Relaxed structures: P4/mcc TaTe4(100) on Fm-3m Au(110)

3 cells of TaTe4(100) on 12 of Au(110), with [001] along [1-1-1]; the film is strained by +3.7% and +2.5% in the plane and −0.7% along its normal. The learned potential PET-MAD placed the film on the substrate, for up to three pairs of terminations. DFT then relaxed up to 6 Å on each side of the interface, with the rest of the substrate held and the rest of the film rigid, and the same atoms of each slab alone.

The interface (96 Au, 12 Ta and 48 Te atoms), relaxed in r2SCAN+rVV10:
156
Lattice="5.8147 4.1116 0 -11.6294 16.4465 0 0 0 35.84" pbc="T T F"
Au -1.448 2.052 6.618
Au 1.46 2.052 6.618
Au -4.355 6.164 6.618
Au -1.447 6.164 6.618
Au 1.46 6.164 6.618
Au -7.262 10.275 6.618
Au -4.355 10.275 6.618
Au -1.447 10.275 6.618
Au -10.17 14.387 6.618
Au -7.262 14.387 6.618
Au -4.355 14.387 6.618
Au -7.262 18.499 6.618
Au -2.903 4.108 7.877
Au 0.005 4.108 7.877
Au 2.912 4.108 7.877
Au -5.81 8.22 7.877
Au -2.903 8.22 7.877
Au 0.005 8.22 7.877
Au -8.717 12.331 7.877
Au -5.81 12.331 7.877
Au -2.903 12.331 7.877
Au -11.625 16.443 7.877
Au -8.717 16.443 7.877
Au -5.81 16.443 7.877
Au -1.45 2.054 9.461
Au 1.458 2.054 9.461
Au -4.357 6.166 9.461
Au -1.45 6.166 9.461
Au 1.458 6.166 9.461
Au -7.264 10.278 9.461
Au -4.357 10.278 9.461
Au -1.45 10.278 9.461
Au -10.172 14.389 9.461
Au -7.264 14.389 9.461
Au -4.357 14.389 9.461
Au -7.264 18.501 9.461
Au 0.002 0.001 10.875
Au -2.906 4.112 10.875
Au 0.002 4.112 10.875
Au 2.909 4.112 10.875
Au -5.813 8.224 10.875
Au -2.906 8.224 10.875
Au 0.002 8.224 10.875
Au -8.72 12.336 10.875
Au -5.813 12.336 10.875
Au -2.906 12.336 10.875
Au -8.72 16.447 10.875
Au -5.813 16.447 10.875
Au -1.464 6.142 12.332
Au 1.477 6.185 12.321
Au 1.413 10.223 12.306
Au -4.377 10.286 12.344
Au -7.283 14.394 12.344
Au -4.371 14.373 12.345
Au -1.49 14.391 12.335
Au -1.395 2.074 12.37
Au 1.48 2.059 12.361
Au -1.49 10.224 12.356
Au -10.17 14.423 12.361
Au -7.245 18.51 12.354
Au 2.969 4.15 13.699
Au -2.994 8.123 13.725
Au -0.066 12.295 13.659
Au -5.797 16.446 13.745
Au -2.855 4.113 13.767
Au 0.075 4.177 13.784
Au -0.111 8.097 13.81
Au -5.842 12.304 13.771
Au -2.929 12.276 13.816
Au -2.935 16.446 13.787
Au -8.701 16.473 13.822
Au 0.034 0.052 13.857
Au 1.247 10.066 15.136
Au 1.629 6.323 15.222
Au -4.35 14.323 15.248
Au -7.309 14.36 15.225
Au 1.58 2.11 15.309
Au -1.645 10.064 15.278
Au -4.468 10.194 15.283
Au -10.149 14.406 15.312
Au -1.525 14.366 15.283
Au -7.159 18.523 15.307
Au -1.259 2.284 15.355
Au -1.537 5.994 15.377
Au 3.219 4.282 16.44
Au -0.221 12.161 16.371
Au -3.232 7.891 16.54
Au 0.282 4.372 16.646
Au -5.858 16.38 16.572
Au -3.027 12.196 16.733
Au -5.823 12.262 16.663
Au -2.849 16.322 16.696
Au 0.011 7.83 16.814
Au -11.446 16.5 16.79
Au -8.655 16.541 16.759
Au -3.307 4.942 17.327
Te 3.791 6.879 18.348
Te -1.749 9.182 18.46
Te -5.828 14.45 18.522
Te -9.735 13.844 18.553
Te 1.881 3.417 18.673
Te -5.697 8.498 18.933
Te 5.523 4.449 19.624
Te 0.213 5.859 19.72
Te -8.002 11.431 19.716
Te -3.472 11.553 19.665
Te -7.602 16.902 19.711
Te -3.997 6.021 19.849
Ta -0.273 3.003 20.635
Ta 2.952 5.301 20.64
Ta -3.474 8.87 20.73
Ta -7.755 14.172 20.676
Ta -4.87 16.195 20.678
Ta -0.959 10.671 20.768
Te -5.072 13.446 21.541
Te 2.544 2.478 21.571
Te -0.968 7.92 21.636
Te 3.035 8.006 21.579
Te -6.397 9.435 21.641
Te -10.447 14.832 21.56
Te 0.888 4.847 22.686
Te 4.822 5.432 22.79
Te -4.67 7.001 22.756
Te -8.677 12.365 22.763
Te -6.848 15.942 22.769
Te -2.852 10.579 22.866
Te -2.024 3.014 24.998
Te 2.063 3.398 24.998
Te -5.901 8.497 24.998
Te -1.813 8.881 24.998
Te -9.777 13.979 24.998
Te -5.69 14.363 24.998
Te -0.19 0.419 26.226
Te -4.066 5.901 26.226
Te 0.23 5.995 26.221
Te -7.943 11.383 26.226
Te -3.646 11.477 26.221
Te -7.523 16.959 26.221
Ta 0.024 3.213 27.069
Ta 2.925 5.265 27.067
Ta -3.852 8.695 27.069
Ta -0.952 10.747 27.067
Ta -7.729 14.177 27.069
Ta -4.828 16.229 27.067
Te 2.675 2.529 28.15
Te -1.202 8.011 28.15
Te -5.078 13.493 28.15
Te -2.643 3.889 28.151
Te -6.52 9.371 28.151
Te -10.396 14.853 28.151
Te -1.088 1.683 29.239
Te 1.123 4.729 29.246
Te -4.964 7.165 29.239
Te -2.753 10.211 29.246
Te -8.841 12.648 29.239
Te -6.63 15.693 29.246

The strained slab of P4/mcc TaTe4(100) alone (12 Ta and 48 Te atoms), relaxed in r2SCAN+rVV10:
60
Lattice="5.8147 4.1116 0 -11.6294 16.4465 0 0 0 24" pbc="T T F"
Te -1.935 8.979 6.579
Te -9.655 13.73 6.577
Te -1.802 2.624 6.67
Te 1.844 3.634 6.682
Te -5.734 8.184 7.026
Te -5.856 14.525 7.016
Te -3.443 11.113 7.566
Te -8.144 11.593 7.568
Te -0.235 0.408 7.809
Te 0.289 5.834 7.819
Te -4.018 5.758 8.019
Te -7.573 16.953 8.016
Ta 0.007 3.116 8.843
Ta 2.945 5.194 8.843
Ta -3.509 8.588 8.904
Ta -1.041 10.333 8.904
Ta -8.08 14.116 8.902
Ta -4.731 16.485 8.902
Te -6.473 9.23 9.405
Te -5.12 13.483 9.4
Te 2.706 2.416 9.754
Te -2.668 3.849 9.772
Te -1.025 7.692 9.857
Te -10.565 15.017 9.858
Te 0.936 4.919 10.947
Te -4.745 6.788 10.918
Te -6.846 15.924 10.915
Te -0.888 1.332 10.966
Te -2.949 10.414 10.972
Te -8.641 12.296 10.974
Te -2.024 2.942 13.091
Te 2.063 3.326 13.091
Te -5.9 8.424 13.091
Te -1.813 8.808 13.091
Te -9.777 13.906 13.091
Te -5.69 14.29 13.091
Te -0.19 0.346 14.319
Te -4.066 5.828 14.319
Te 0.23 5.922 14.314
Te -7.942 11.311 14.319
Te -3.646 11.404 14.314
Te -7.523 16.887 14.314
Ta 0.024 3.14 15.162
Ta 2.925 5.192 15.16
Ta -3.852 8.622 15.162
Ta -0.951 10.674 15.16
Ta -7.729 14.104 15.162
Ta -4.828 16.156 15.16
Te 2.675 2.456 16.243
Te -2.643 3.816 16.244
Te -1.201 7.938 16.243
Te -6.519 9.299 16.244
Te -5.078 13.42 16.243
Te -10.396 14.781 16.244
Te -1.087 1.611 17.332
Te 1.123 4.656 17.34
Te -4.964 7.093 17.332
Te -2.753 10.138 17.34
Te -8.84 12.575 17.332
Te -6.63 15.62 17.34
